Relaxed structures from a DFT study of Rh on Si's site paired with one Si vacancy in Rh2Si (Pnma)

They can include metastable forms and reference structures, such as a clean host or a free molecule. Learned potentials proposed many of the starting structures, and made any amorphous part.

A periodic cell (Rh65Si30), relaxed in r2SCAN:
95
Lattice="-10.9202 0 0 -5.4601 -7.8453 -7.3621 5.4601 -7.8453 7.3621" pbc="T T T"
Rh -13.511 -8.837 -5.939
Rh -8.056 -8.814 -5.91
Rh -10.771 -8.834 -5.129
Rh -5.328 -8.823 -5.122
Si -12.154 -10.811 -4.463
Si -12.111 -6.853 -4.454
Si -6.713 -6.899 -4.469
Si -6.655 -10.786 -4.448
Rh -9.022 -10.797 -4.197
Rh -3.612 -10.785 -4.214
Rh -9.071 -6.853 -4.18
Rh -3.553 -6.896 -4.209
Rh -12.761 -8.838 -3.183
Rh -12.832 -4.88 -3.181
Rh -7.337 -8.827 -3.144
Rh -7.31 -4.924 -3.119
Si -9.714 -8.823 -2.924
Si -4.215 -8.825 -2.892
Si -9.7 -4.9 -2.886
Si -4.306 -4.914 -2.928
Rh -11.038 -10.823 -2.287
Rh -11.087 -2.913 -2.284
Rh -5.58 -10.75 -2.219
Rh -5.586 -6.886 -2.237
Rh -11.077 -6.843 -2.226
Rh -5.599 -2.974 -2.104
Rh -2.89 -10.775 -1.488
Rh -2.875 -6.87 -1.473
Rh -2.897 -2.952 -1.458
Rh -8.308 -10.818 -1.442
Rh -8.323 -6.856 -1.395
Rh -8.326 -2.914 -1.422
Si -1.525 -12.775 -0.836
Si -6.948 -12.735 -0.762
Si -6.944 -8.82 -0.77
Si -1.529 -8.817 -0.799
Si -6.95 -4.922 -0.751
Si -1.549 -4.878 -0.793
Si -1.543 -0.984 -0.83
Si -6.957 -0.98 -0.74
Rh -10.063 -12.767 -0.552
Rh -10.063 -8.832 -0.56
Rh -4.566 -12.725 -0.513
Rh -4.549 -8.817 -0.478
Rh -10.089 -4.881 -0.528
Rh -4.553 -4.944 -0.486
Rh -10.078 -0.975 -0.528
Rh -4.566 -0.976 -0.515
Rh -0.891 -10.808 0.377
Rh -6.294 -14.697 0.526
Rh -0.904 -14.728 0.469
Rh -6.289 -10.766 0.528
Rh -6.261 -6.878 0.538
Rh -0.961 -6.844 0.505
Rh -6.294 -2.962 0.54
Rh -0.908 -2.919 0.496
Si -9.43 -14.717 0.77
Si -3.917 -14.687 0.786
Si -9.453 -10.777 0.766
Si -3.9 -10.777 0.818
Si -3.852 -6.885 0.842
Si -9.509 -6.846 0.782
Si -3.923 -2.955 0.783
Si -9.457 -2.948 0.787
Rh -8.049 -12.726 1.422
Rh -2.558 -12.725 1.443
Rh -8.051 -8.81 1.421
Rh -8.049 -4.926 1.424
Rh -2.525 -8.875 1.482
Rh -2.575 -4.886 1.487
Rh 0.136 -8.671 2.111
Rh 0.165 -12.924 2.18
Rh 0.119 -4.875 2.175
Rh -5.32 -12.724 2.259
Rh -5.31 -8.823 2.307
Rh -5.304 -4.927 2.288
Rh -1.063 -10.776 2.841
Si -6.758 -10.767 2.877
Si -6.754 -6.877 2.873
Rh -3.58 -10.789 3.243
Rh 1.732 -10.791 3.153
Rh -3.456 -6.879 3.198
Rh 1.796 -6.838 3.158
Rh -7.451 -8.832 4.171
Rh -1.778 -8.783 4.246
Rh -7.392 -4.912 4.172
Rh -1.774 -4.931 4.199
Si 1.02 -8.813 4.365
Si 1.105 -4.908 4.408
Si -4.172 -8.807 4.482
Si -4.155 -4.936 4.452
Rh -5.6 -6.878 5.027
Rh -0.143 -6.85 5.177
Rh -2.843 -6.861 5.923
Rh 2.577 -6.862 5.895

A periodic cell (Rh65Si30), relaxed in r2SCAN:
95
Lattice="-10.9202 0 0 -5.4601 -7.8453 -7.3621 5.4601 -7.8453 7.3621" pbc="T T T"
Rh -13.508 -8.839 -5.934
Rh -8.053 -8.816 -5.912
Rh -10.771 -8.812 -5.119
Rh -5.322 -8.85 -5.127
Si -12.137 -10.788 -4.467
Si -6.666 -10.788 -4.457
Si -12.156 -6.852 -4.47
Si -6.673 -6.893 -4.469
Rh -9.034 -10.788 -4.207
Rh -3.589 -10.788 -4.185
Rh -3.592 -6.919 -4.189
Rh -9.035 -6.833 -4.206
Rh -12.773 -8.842 -3.167
Rh -7.314 -8.824 -3.153
Rh -12.847 -4.908 -3.167
Rh -7.295 -4.911 -3.145
Si -4.232 -8.851 -2.868
Si -9.688 -8.806 -2.931
Si -9.688 -4.9 -2.886
Si -4.321 -4.909 -2.949
Rh -11.013 -10.789 -2.25
Rh -11.061 -6.872 -2.251
Rh -11.085 -2.943 -2.301
Rh -5.592 -10.788 -2.231
Rh -5.591 -6.876 -2.235
Rh -5.615 -2.943 -2.14
Rh -8.327 -10.788 -1.477
Rh -2.89 -2.943 -1.479
Rh -2.854 -10.788 -1.376
Rh -2.874 -6.903 -1.438
Rh -8.31 -6.829 -1.445
Rh -8.332 -2.943 -1.414
Si -1.437 -12.75 -0.811
Si -1.437 -8.827 -0.811
Si -6.952 -4.9 -0.766
Si -1.547 -4.897 -0.793
Si -6.952 -0.986 -0.766
Si -1.547 -0.989 -0.793
Si -7.074 -12.733 -0.724
Si -7.074 -8.843 -0.725
Rh -9.974 -12.736 -0.548
Rh -4.648 -12.731 -0.494
Rh -9.974 -8.841 -0.548
Rh -4.648 -8.846 -0.494
Rh -10.085 -4.888 -0.525
Rh -4.566 -4.93 -0.518
Rh -10.085 -0.998 -0.525
Rh -4.566 -0.956 -0.518
Rh -0.724 -10.788 0.385
Rh -6.322 -14.708 0.525
Rh -0.873 -14.726 0.48
Rh -6.394 -10.788 0.525
Rh -6.321 -6.868 0.525
Rh -0.873 -6.851 0.48
Rh -6.284 -2.943 0.531
Rh -0.909 -2.943 0.496
Si -9.407 -14.728 0.759
Si -3.943 -14.673 0.786
Si -4.001 -10.788 0.832
Si -3.943 -6.904 0.786
Si -9.407 -6.849 0.759
Si -9.451 -2.943 0.799
Si -3.912 -2.943 0.761
Rh -2.54 -12.698 1.392
Rh -2.54 -8.879 1.393
Rh -8.048 -4.893 1.428
Rh -2.593 -4.916 1.45
Rh -8.064 -12.786 1.49
Rh -8.063 -8.791 1.49
Rh 0.184 -12.908 2.15
Rh 0.184 -8.668 2.15
Rh -5.311 -4.92 2.243
Rh 0.138 -4.882 2.235
Rh -5.326 -12.716 2.264
Rh -5.326 -8.86 2.264
Rh -1.067 -10.788 2.785
Si -6.826 -10.788 2.863
Si -6.696 -6.88 2.892
Si -1.213 -6.838 2.893
Rh -3.569 -10.788 3.224
Rh 1.721 -10.788 3.15
Rh -3.575 -6.899 3.156
Rh 1.868 -6.812 3.173
Rh -7.387 -8.823 4.195
Rh -1.835 -8.821 4.217
Rh -7.313 -4.89 4.195
Rh -1.854 -4.907 4.21
Si 1.14 -8.823 4.413
Si -4.228 -4.926 4.431
Si -4.228 -8.831 4.476
Si 1.228 -4.881 4.494
Rh -5.601 -6.86 5.111
Rh -0.131 -6.855 5.127
Rh -2.85 -6.902 5.917
Rh 2.586 -6.829 5.924

A periodic cell (Rh65Si30), relaxed in r2SCAN:
95
Lattice="-10.9202 0 0 -5.4601 -7.8453 -7.3621 5.4601 -7.8453 7.3621" pbc="T T T"
Rh -13.512 -8.831 -5.919
Rh -8.054 -8.816 -5.921
Rh -10.777 -8.796 -5.124
Rh -5.323 -8.845 -5.116
Si -12.118 -10.79 -4.459
Si -6.703 -10.788 -4.47
Si -6.691 -6.908 -4.463
Si -12.131 -6.846 -4.462
Rh -9.075 -10.754 -4.192
Rh -3.576 -10.804 -4.216
Rh -9.043 -6.854 -4.169
Rh -3.566 -6.894 -4.194
Rh -12.765 -8.839 -3.17
Rh -12.839 -4.871 -3.173
Rh -7.323 -8.825 -3.14
Rh -7.281 -4.937 -3.11
Si -9.703 -8.796 -2.876
Si -4.223 -8.845 -2.907
Si -9.678 -4.922 -2.852
Si -4.322 -4.899 -2.943
Rh -11.036 -10.792 -2.253
Rh -11.072 -2.936 -2.276
Rh -5.583 -10.763 -2.226
Rh -5.569 -6.89 -2.206
Rh -11.077 -6.844 -2.248
Rh -5.6 -2.976 -2.093
Rh -2.884 -10.82 -1.504
Rh -2.881 -6.861 -1.508
Rh -2.883 -2.905 -1.462
Rh -8.323 -10.752 -1.4
Rh -8.331 -2.978 -1.405
Rh -8.307 -6.862 -1.343
Si -1.51 -12.786 -0.818
Si -6.973 -12.733 -0.771
Si -6.885 -8.819 -0.772
Si -1.51 -0.991 -0.815
Si -1.652 -8.793 -0.748
Si -6.892 -4.931 -0.748
Si -1.65 -4.896 -0.745
Si -6.992 -0.976 -0.75
Rh -10.046 -12.751 -0.548
Rh -4.586 -12.75 -0.517
Rh -10.143 -8.807 -0.517
Rh -4.49 -8.805 -0.491
Rh -4.494 -4.96 -0.496
Rh -10.143 -4.904 -0.509
Rh -10.049 -1.001 -0.524
Rh -4.602 -0.948 -0.517
Rh -0.916 -10.806 0.376
Rh -6.346 -14.691 0.508
Rh -0.87 -14.739 0.485
Rh -6.271 -10.784 0.513
Rh -6.171 -6.884 0.513
Rh -0.988 -6.839 0.498
Rh -6.297 -2.939 0.532
Rh -0.892 -2.932 0.505
Si -9.39 -14.719 0.751
Si -3.961 -14.69 0.806
Si -9.467 -10.766 0.773
Si -3.89 -10.8 0.799
Si -9.503 -6.851 0.794
Si -9.441 -2.963 0.785
Si -3.932 -2.929 0.765
Rh -8.05 -12.717 1.437
Rh -2.559 -12.748 1.433
Rh -8.038 -8.828 1.387
Rh -8.043 -4.918 1.388
Rh -2.544 -8.904 1.523
Rh -2.606 -4.853 1.51
Rh 0.166 -12.918 2.175
Rh -5.297 -8.878 2.23
Rh 0.155 -8.612 2.212
Rh -5.303 -4.88 2.196
Rh 0.136 -4.914 2.249
Rh -5.317 -12.748 2.268
Rh -1.05 -10.784 2.829
Si -6.747 -10.782 2.865
Si -6.594 -6.881 2.854
Si -1.337 -6.815 2.882
Rh -3.671 -6.872 3.117
Rh 1.948 -6.83 3.145
Rh -3.579 -10.818 3.24
Rh 1.744 -10.768 3.159
Rh -7.353 -8.827 4.157
Rh -1.855 -8.827 4.242
Rh -7.285 -4.916 4.163
Rh -1.886 -4.87 4.217
Si 1.169 -8.806 4.438
Si -4.257 -4.91 4.426
Si -4.236 -8.83 4.458
Si 1.248 -4.905 4.456
Rh -5.609 -6.887 5.114
Rh -0.133 -6.838 5.08
Rh -2.865 -6.868 5.886
Rh 2.586 -6.87 5.905

A periodic cell (Rh65Si30), relaxed in r2SCAN:
95
Lattice="-10.9202 0 0 -5.4601 -7.8453 -7.3621 5.4601 -7.8453 7.3621" pbc="T T T"
Rh -13.509 -8.797 -5.954
Rh -8.062 -8.861 -5.903
Rh -10.775 -8.828 -5.132
Rh -5.335 -8.814 -5.136
Si -6.691 -10.802 -4.46
Si -12.127 -6.836 -4.492
Si -12.118 -10.784 -4.448
Si -6.71 -6.92 -4.444
Rh -9.073 -10.805 -4.192
Rh -3.575 -10.775 -4.223
Rh -9.063 -6.866 -4.201
Rh -3.571 -6.891 -4.213
Rh -12.756 -8.803 -3.193
Rh -12.844 -4.888 -3.203
Rh -7.338 -8.861 -3.149
Rh -7.307 -4.919 -3.121
Si -9.708 -8.818 -2.909
Si -4.209 -8.844 -2.896
Si -9.686 -4.906 -2.882
Si -4.316 -4.911 -2.931
Rh -11.074 -6.83 -2.255
Rh -11.076 -2.958 -2.271
Rh -11.049 -10.756 -2.235
Rh -5.592 -10.816 -2.248
Rh -5.592 -6.903 -2.245
Rh -5.614 -2.934 -2.123
Rh -2.884 -10.758 -1.548
Rh -2.875 -6.856 -1.456
Rh -8.333 -10.802 -1.382
Rh -8.323 -6.876 -1.434
Rh -2.894 -2.956 -1.45
Rh -8.335 -2.925 -1.426
Si -6.882 -12.74 -0.799
Si -6.947 -8.856 -0.776
Si -1.537 -8.799 -0.802
Si -1.506 -4.886 -0.822
Si -1.55 -1.008 -0.792
Si -6.946 -0.949 -0.761
Si -6.995 -4.914 -0.74
Rh -10.195 -12.756 -0.528
Rh -4.494 -12.736 -0.505
Rh -10.084 -8.821 -0.53
Rh -4.565 -8.831 -0.507
Rh -10.043 -4.897 -0.502
Rh -4.604 -4.929 -0.516
Rh -10.098 -0.985 -0.509
Rh -4.563 -0.963 -0.513
Rh -0.977 -10.819 0.339
Rh -6.243 -14.683 0.515
Rh -0.978 -14.694 0.476
Rh -6.237 -10.796 0.514
Rh -6.326 -6.893 0.528
Rh -0.888 -6.832 0.495
Rh -0.875 -2.955 0.512
Rh -6.321 -2.934 0.531
Si -3.811 -14.676 0.735
Si -9.487 -14.706 0.762
Si -9.525 -10.802 0.769
Si -3.804 -10.796 0.754
Si -9.409 -6.862 0.771
Si -3.942 -6.879 0.796
Si -3.952 -2.953 0.775
Si -9.418 -2.937 0.778
Rh -8.074 -12.735 1.346
Rh -8.054 -8.871 1.416
Rh -2.598 -4.903 1.444
Rh -2.546 -12.706 1.496
Rh -2.563 -8.824 1.454
Rh -8.041 -4.905 1.469
Rh 0.134 -12.949 2.164
Rh 0.163 -8.653 2.184
Rh -5.314 -4.914 2.221
Rh -5.317 -12.729 2.261
Rh -5.317 -8.837 2.264
Rh 0.14 -4.895 2.28
Rh -1.06 -10.792 2.806
Si -6.749 -10.802 2.851
Si -6.651 -6.885 2.917
Si -1.246 -6.81 2.911
Rh 1.732 -10.798 3.146
Rh -3.584 -10.778 3.227
Rh -3.61 -6.863 3.19
Rh 1.915 -6.837 3.163
Rh -7.366 -8.868 4.174
Rh -1.834 -8.797 4.234
Rh -7.232 -4.901 4.22
Rh -1.923 -4.893 4.221
Si 1.164 -8.814 4.437
Si -4.221 -8.822 4.489
Si -4.319 -4.916 4.487
Si 1.337 -4.891 4.494
Rh -5.622 -6.914 5.144
Rh -0.127 -6.814 5.12
Rh 2.61 -6.888 5.855
Rh -2.872 -6.858 5.972

A periodic cell (Rh65Si30), relaxed in r2SCAN:
95
Lattice="-10.9202 0 0 -5.4601 -7.8453 -7.3621 5.4601 -7.8453 7.3621" pbc="T T T"
Rh -13.507 -8.822 -5.968
Rh -8.055 -8.833 -5.907
Rh -10.768 -8.822 -5.158
Rh -5.33 -8.831 -5.124
Si -12.125 -10.794 -4.457
Si -6.687 -10.779 -4.464
Si -6.702 -6.911 -4.46
Si -12.12 -6.849 -4.463
Rh -9.059 -10.796 -4.206
Rh -3.585 -10.78 -4.222
Rh -9.056 -6.852 -4.196
Rh -3.561 -6.902 -4.207
Rh -12.751 -8.828 -3.195
Rh -12.849 -4.888 -3.181
Rh -7.342 -8.841 -3.147
Rh -7.291 -4.923 -3.123
Si -9.718 -8.819 -2.919
Si -4.209 -8.835 -2.89
Si -9.674 -4.895 -2.877
Si -4.323 -4.897 -2.945
Rh -11.04 -10.802 -2.265
Rh -11.082 -2.931 -2.294
Rh -5.589 -10.781 -2.234
Rh -5.587 -6.896 -2.239
Rh -11.069 -6.841 -2.25
Rh -5.604 -2.966 -2.087
Rh -2.891 -10.772 -1.496
Rh -2.871 -6.878 -1.457
Rh -2.91 -2.969 -1.48
Rh -8.32 -10.796 -1.406
Rh -8.32 -6.857 -1.424
Rh -8.334 -2.916 -1.411
Si -1.535 -12.77 -0.814
Si -6.926 -12.747 -0.778
Si -6.95 -8.834 -0.773
Si -1.529 -8.809 -0.808
Si -6.953 -4.907 -0.757
Si -1.534 -4.887 -0.804
Si -6.88 -0.969 -0.775
Si -1.6 -1 -0.84
Rh -10.074 -12.769 -0.537
Rh -4.543 -12.719 -0.49
Rh -10.072 -8.819 -0.529
Rh -4.569 -8.833 -0.487
Rh -10.077 -4.883 -0.518
Rh -4.568 -4.944 -0.503
Rh -10.121 -0.983 -0.526
Rh -4.518 -0.97 -0.546
Rh -0.902 -10.795 0.382
Rh -6.291 -14.685 0.53
Rh -0.927 -14.742 0.466
Rh -6.289 -10.777 0.538
Rh -6.309 -6.888 0.536
Rh -0.899 -6.842 0.502
Rh -6.306 -2.959 0.541
Rh -0.9 -2.93 0.489
Si -9.439 -14.725 0.767
Si -3.909 -14.694 0.774
Si -9.454 -10.795 0.778
Si -3.9 -10.772 0.827
Si -9.422 -6.851 0.753
Si -3.922 -6.894 0.813
Si -3.935 -2.951 0.767
Si -9.439 -2.93 0.777
Rh -8.048 -12.719 1.436
Rh -8.062 -8.834 1.449
Rh -8.059 -4.934 1.445
Rh -2.592 -4.894 1.448
Rh -2.549 -12.716 1.458
Rh -2.549 -8.86 1.456
Rh 0.161 -12.943 2.173
Rh 0.177 -8.672 2.165
Rh 0.122 -4.869 2.228
Rh -5.315 -12.72 2.28
Rh -5.339 -8.831 2.342
Rh -5.314 -4.934 2.257
Si -6.769 -10.78 2.886
Rh -1.005 -10.788 2.851
Si -6.743 -6.893 2.898
Si -1.133 -6.838 2.966
Rh -3.55 -10.779 3.242
Rh 1.723 -10.751 3.171
Rh -3.527 -6.878 3.176
Rh 1.808 -6.876 3.167
Rh -7.495 -8.851 4.169
Rh -1.768 -8.809 4.245
Rh -7.343 -4.91 4.173
Rh -1.857 -4.883 4.213
Si -4.156 -8.813 4.507
Si -4.225 -4.932 4.458
Si 1.208 -4.895 4.452
Rh -5.621 -6.891 5.068
Rh -0.123 -6.811 5.188
Rh -2.867 -6.886 5.944
Rh 2.569 -6.85 5.862

A periodic cell (Rh65Si30), relaxed in r2SCAN:
95
Lattice="-10.9202 0 0 -5.4601 -7.8453 -7.3621 5.4601 -7.8453 7.3621" pbc="T T T"
Rh -8.068 -8.834 -5.995
Rh -13.495 -8.82 -5.891
Rh -10.793 -8.819 -5.146
Rh -5.318 -8.836 -5.127
Si -6.68 -10.774 -4.492
Si -6.684 -6.923 -4.485
Si -12.142 -6.842 -4.457
Si -12.129 -10.794 -4.442
Rh -9.06 -10.774 -4.215
Rh -3.59 -10.798 -4.219
Rh -9.045 -6.871 -4.204
Rh -3.582 -6.882 -4.204
Rh -12.78 -8.824 -3.183
Rh -7.328 -8.843 -3.169
Rh -12.851 -4.869 -3.175
Rh -7.27 -4.955 -3.134
Si -9.7 -8.816 -2.907
Si -4.23 -8.838 -2.898
Si -9.654 -4.905 -2.876
Si -4.331 -4.899 -2.923
Rh -11.04 -10.797 -2.262
Rh -11.071 -6.833 -2.264
Rh -11.075 -2.923 -2.277
Rh -5.588 -10.773 -2.235
Rh -5.586 -6.912 -2.228
Rh -5.632 -2.955 -2.066
Rh -2.889 -10.799 -1.496
Rh -2.872 -6.854 -1.461
Rh -8.327 -2.977 -1.487
Rh -8.319 -10.777 -1.409
Rh -8.321 -6.878 -1.426
Rh -2.901 -2.931 -1.402
Si -1.513 -12.787 -0.804
Si -6.965 -12.735 -0.765
Si -6.924 -8.838 -0.785
Si -1.555 -8.807 -0.787
Si -1.511 -4.866 -0.807
Si -1.456 -1.004 -0.829
Si -6.987 -4.92 -0.742
Rh -10.057 -12.754 -0.54
Rh -4.588 -12.741 -0.494
Rh -10.091 -8.817 -0.541
Rh -4.537 -8.836 -0.483
Rh -10.056 -4.904 -0.519
Rh -4.604 -4.923 -0.503
Rh -9.986 -0.99 -0.521
Rh -4.709 -0.958 -0.488
Rh -0.911 -10.795 0.398
Rh -6.381 -14.724 0.518
Rh -0.831 -14.748 0.477
Rh -6.274 -10.779 0.536
Rh -6.3 -6.892 0.535
Rh -0.908 -6.832 0.494
Rh -6.403 -2.902 0.523
Rh -0.809 -2.932 0.497
Si -9.312 -14.728 0.721
Si -9.309 -2.929 0.731
Si -3.991 -14.704 0.791
Si -9.468 -10.778 0.782
Si -3.878 -10.793 0.801
Si -9.432 -6.867 0.775
Si -3.912 -6.876 0.787
Si -4.023 -2.927 0.778
Rh -2.554 -12.755 1.43
Rh -8.057 -12.705 1.441
Rh -8.051 -8.842 1.428
Rh -8.06 -4.941 1.448
Rh -2.592 -4.865 1.425
Rh -2.548 -8.852 1.497
Rh 0.167 -12.909 2.168
Rh 0.164 -8.664 2.172
Rh -5.326 -4.884 2.224
Rh 0.137 -4.9 2.238
Rh -5.325 -12.766 2.255
Rh -5.317 -8.835 2.307
Si -6.747 -10.776 2.886
Rh -1.046 -10.789 2.874
Si -6.688 -6.893 2.904
Si -1.218 -6.812 2.919
Rh -3.585 -10.803 3.215
Rh 1.732 -10.776 3.185
Rh -3.579 -6.852 3.162
Rh 1.864 -6.85 3.186
Rh -7.431 -8.847 4.196
Rh -7.315 -4.921 4.188
Rh -1.856 -4.863 4.199
Rh -1.761 -8.775 4.276
Si -4.121 -8.822 4.503
Si 1.069 -8.826 4.476
Si -4.225 -4.918 4.455
Si 1.228 -4.897 4.47
Rh -5.608 -6.914 5.1
Rh -0.141 -6.809 5.17
Rh 2.576 -6.88 5.943
Rh -2.841 -6.841 5.878

A periodic cell (Rh65Si30), relaxed in r2SCAN:
95
Lattice="-10.9202 0 0 -5.4601 -7.8453 -7.3621 5.4601 -7.8453 7.3621" pbc="T T T"
Rh -8.051 -8.832 -5.96
Rh -13.51 -8.819 -5.912
Rh -5.32 -8.841 -5.165
Rh -10.778 -8.812 -5.116
Si -12.137 -10.777 -4.454
Si -6.672 -10.795 -4.465
Si -12.154 -6.851 -4.467
Si -6.666 -6.906 -4.455
Rh -9.05 -10.778 -4.214
Rh -3.597 -10.795 -4.212
Rh -9.028 -6.861 -4.198
Rh -3.596 -6.886 -4.203
Rh -12.796 -8.823 -3.172
Rh -7.298 -8.842 -3.171
Rh -12.846 -4.886 -3.177
Rh -7.284 -4.931 -3.124
Si -9.673 -8.81 -2.898
Si -4.255 -8.84 -2.911
Si -9.668 -4.899 -2.894
Si -4.316 -4.893 -2.93
Rh -11.036 -10.771 -2.255
Rh -11.07 -6.845 -2.265
Rh -5.591 -10.803 -2.235
Rh -5.585 -6.888 -2.221
Rh -11.067 -2.976 -2.218
Rh -5.626 -2.947 -2.125
Rh -2.893 -10.796 -1.474
Rh -8.345 -2.967 -1.466
Rh -8.319 -10.773 -1.424
Rh -8.32 -6.875 -1.431
Rh -2.876 -6.859 -1.448
Rh -2.896 -2.914 -1.44
Si -1.509 -12.775 -0.802
Si -6.966 -12.747 -0.779
Si -6.96 -8.836 -0.774
Si -1.519 -8.806 -0.808
Si -1.511 -4.877 -0.813
Si -7.054 -0.969 -0.785
Si -1.425 -1.003 -0.835
Si -6.979 -4.907 -0.749
Rh -9.991 -0.99 -0.555
Rh -4.583 -12.756 -0.505
Rh -10.051 -12.736 -0.533
Rh -10.065 -8.812 -0.52
Rh -4.585 -8.839 -0.499
Rh -10.051 -4.919 -0.511
Rh -4.587 -4.91 -0.505
Rh -4.642 -0.957 -0.519
Rh -0.89 -10.78 0.405
Rh -6.329 -14.703 0.515
Rh -0.882 -14.725 0.493
Rh -6.302 -10.803 0.53
Rh -6.32 -6.874 0.536
Rh -0.9 -6.847 0.494
Rh -0.864 -2.956 0.506
Rh -6.333 -2.925 0.524
Si -9.412 -14.712 0.755
Si -3.942 -14.703 0.789
Si -9.433 -10.773 0.786
Si -3.913 -10.796 0.803
Si -9.417 -6.869 0.795
Si -3.935 -6.878 0.786
Si -9.41 -2.948 0.768
Si -3.955 -2.928 0.77
Rh -8.055 -12.739 1.438
Rh -8.041 -8.845 1.44
Rh -8.05 -4.898 1.44
Rh -2.571 -12.701 1.458
Rh -2.571 -8.853 1.459
Rh -2.599 -4.918 1.46
Rh 0.155 -12.881 2.179
Rh -5.31 -8.842 2.217
Rh 0.163 -8.641 2.235
Rh -5.326 -4.889 2.228
Rh -5.322 -12.753 2.268
Rh 0.139 -4.918 2.256
Si -6.662 -10.778 2.926
Rh -1.138 -10.763 2.855
Si -1.293 -6.827 2.898
Si -6.563 -6.895 2.956
Rh 1.765 -10.77 3.173
Rh -3.661 -10.711 3.246
Rh -3.655 -6.913 3.18
Rh 1.955 -6.843 3.169
Rh -7.306 -8.846 4.182
Rh -1.912 -8.79 4.217
Rh -7.294 -4.897 4.193
Rh -1.891 -4.892 4.201
Si -4.257 -4.916 4.437
Si 1.204 -8.813 4.459
Si 1.252 -4.911 4.469
Rh -0.134 -6.841 5.093
Rh -5.591 -6.867 5.166
Rh 2.584 -6.889 5.915
Rh -2.868 -6.841 5.9

A periodic cell (Rh65Si30), relaxed in r2SCAN:
95
Lattice="-10.9202 0 0 -5.4601 -7.8453 -7.3621 5.4601 -7.8453 7.3621" pbc="T T T"
Rh -13.51 -8.814 -5.936
Rh -8.051 -8.844 -5.91
Rh -10.773 -8.831 -5.12
Rh -5.326 -8.823 -5.128
Si -12.151 -10.796 -4.458
Si -6.667 -10.797 -4.473
Si -6.687 -6.908 -4.456
Si -12.132 -6.849 -4.464
Rh -9.042 -10.81 -4.21
Rh -3.607 -10.764 -4.201
Rh -9.039 -6.854 -4.193
Rh -3.572 -6.897 -4.186
Rh -12.768 -8.815 -3.171
Rh -12.838 -4.9 -3.168
Rh -7.32 -8.854 -3.15
Rh -7.284 -4.914 -3.117
Si -9.696 -8.824 -2.931
Si -4.23 -8.823 -2.873
Si -9.671 -4.895 -2.892
Si -4.318 -4.923 -2.906
Rh -11.03 -10.765 -2.256
Rh -11.068 -2.966 -2.261
Rh -5.591 -10.798 -2.234
Rh -5.595 -6.893 -2.232
Rh -11.051 -6.842 -2.236
Rh -5.611 -2.934 -2.104
Rh -2.891 -10.755 -1.468
Rh -8.33 -6.868 -1.478
Rh -8.309 -10.823 -1.437
Rh -2.864 -6.867 -1.386
Rh -2.893 -2.975 -1.426
Rh -8.32 -2.908 -1.434
Si -1.54 -12.756 -0.799
Si -6.937 -12.749 -0.78
Si -1.447 -8.789 -0.814
Si -1.46 -4.897 -0.809
Si -6.951 -0.962 -0.755
Si -1.547 -1.007 -0.797
Si -7.068 -8.821 -0.725
Si -7.092 -4.93 -0.702
Rh -10.079 -12.764 -0.548
Rh -4.555 -12.727 -0.503
Rh -9.981 -8.787 -0.54
Rh -4.642 -8.826 -0.497
Rh -9.988 -4.932 -0.512
Rh -4.653 -4.94 -0.499
Rh -10.084 -0.977 -0.528
Rh -4.564 -0.969 -0.505
Rh -0.87 -10.772 0.385
Rh -6.284 -14.693 0.532
Rh -0.928 -14.73 0.472
Rh -6.307 -10.791 0.527
Rh -6.393 -6.881 0.529
Rh -0.769 -6.839 0.459
Rh -6.326 -2.946 0.539
Rh -0.856 -2.948 0.496
Si -9.446 -14.719 0.779
Si -3.896 -14.688 0.776
Si -9.424 -10.793 0.759
Si -3.921 -10.762 0.812
Si -4.002 -6.887 0.814
Si -3.958 -2.968 0.779
Si -9.408 -2.94 0.77
Rh -8.049 -12.747 1.426
Rh -2.548 -8.836 1.396
Rh -2.581 -4.916 1.4
Rh -2.554 -12.702 1.451
Rh -8.058 -8.862 1.492
Rh -8.067 -4.883 1.501
Rh 0.198 -8.687 2.102
Rh 0.162 -12.928 2.178
Rh -5.314 -4.94 2.25
Rh 0.151 -4.875 2.199
Rh -5.317 -12.723 2.274
Rh -5.315 -8.816 2.274
Rh -1.045 -10.772 2.839
Si -6.766 -10.782 2.875
Si -6.776 -6.883 2.875
Si -1.146 -6.828 2.856
Rh 1.804 -6.843 3.142
Rh -3.573 -10.768 3.227
Rh 1.731 -10.811 3.173
Rh -3.527 -6.878 3.156
Rh -7.397 -8.856 4.194
Rh -1.811 -8.788 4.224
Rh -7.33 -4.891 4.193
Rh -1.84 -4.909 4.186
Si 1.123 -8.838 4.421
Si -4.221 -4.929 4.447
Si 1.215 -4.886 4.45
Si -4.208 -8.809 4.477
Rh -5.612 -6.883 5.061
Rh -0.129 -6.841 5.146
Rh -2.857 -6.863 5.937
Rh 2.585 -6.863 5.866
